CaScSe2 (P4/mmm)

This crystal was built from CaYSe2 (P4/mmm; itself a constructed crystal) by replacing Y by Sc.

r2SCAN: meta-GGA DFT (our DFT code), gave the structure
PBEsol: plane-wave DFT (our DFT code), relaxed for itself

Computing times, on virtual CPUs of a shared AMD EPYC server
Method | k-points | One run
r2SCAN (our DFT code) | 9×9×7 | 25 s on 1 CPU
PBEsol (our DFT code) | 9×9×7 | 16 s on 1 CPU
SCAN+rVV10 (VASP) | 9×9×7 | not given
revTPSS (VASP) | 9×9×7 | not given
HSE06 (our DFT code) | 7×7×6 | 54 s on 2 CPUs
RPA@r2SCAN (VASP) | n/a | not given
One run is the wall time to compute the 4-atom cell from scratch, at fixed geometry with those k-points, plus any analysis of its bands, orbitals and charges, which differs between methods. The RPA's time for a cell covers about twenty starts of its program, on the primitive cell and several k-meshes, which count as one run.

The plasma energy is the unscreened one, from the bands' slopes on the Fermi surface, which was sampled on a fine grid of its own, and not on the k-mesh. It is not the plasmon's energy, which is shifted by transitions between bands. Among metals that have been measured, Drude fits to optical data mostly come within 10% of such values for simple and noble metals. They are up to about 40% lower for transition metals and their compounds, and lower still for strongly correlated ones. The mean over directions is a root mean square. The resistivity is only the part that phonons cause in a perfect, ordered crystal, by the Boltzmann equation with harmonic phonons and no thermal expansion. In tests, half of 74 compounds measured 1.1 to 2 times r2SCAN's value, or 1.2 to 2.1 times PBEsol's, in part from their defects. A quarter measured more, carbides often several times as much, and a few about a third less than was computed. The mean over directions is the inverse of the mean conductivity, and is near a polycrystal's value.

The crystal is tetragonal (P4/mmm). Its primitive cell in fractional coordinates:
a, b, c = 4.014, 4.014, 5.679 Å; α, β, γ = 90°, 90°, 90°
Ca 0 0 0
Se 0 0 0.5
Se 0.5 0.5 0
Sc 0.5 0.5 0.5

Property | Method and value
Formation energy (eV/atom) | r2SCAN gives −1.994, PBEsol gives −1.793
Volume per atom (Å³) | r2SCAN gives 22.88, PBEsol gives 22.02
Resistivity from phonons at 300 K (mean over directions), in μΩ cm | PBEsol gives 40.3
Drude plasma energy (mean over directions), in eV | r2SCAN gives 4.09, PBEsol gives 4.25

It has no band gap in r2SCAN, and the states at the Fermi level are mainly Sc d. It has none in HSE06 either. The hybrid M06-SX in the program VASP has no result, as it failed a test of convergence.

At 0 K, r2SCAN finds an imaginary vibration in a supercell of 72 atoms, which may only come from too few k-points, though PBEsol finds no imaginary vibration in a supercell of 72 atoms. The RPA's numerical error is about 5 meV per atom in a crystal with a clear gap and 15 in one without, or at times three times that, so it doesn't resolve smaller differences. In RPA@r2SCAN (VASP), at the r2SCAN geometry, this crystal's formation energy from the elements is −1.921 eV/atom.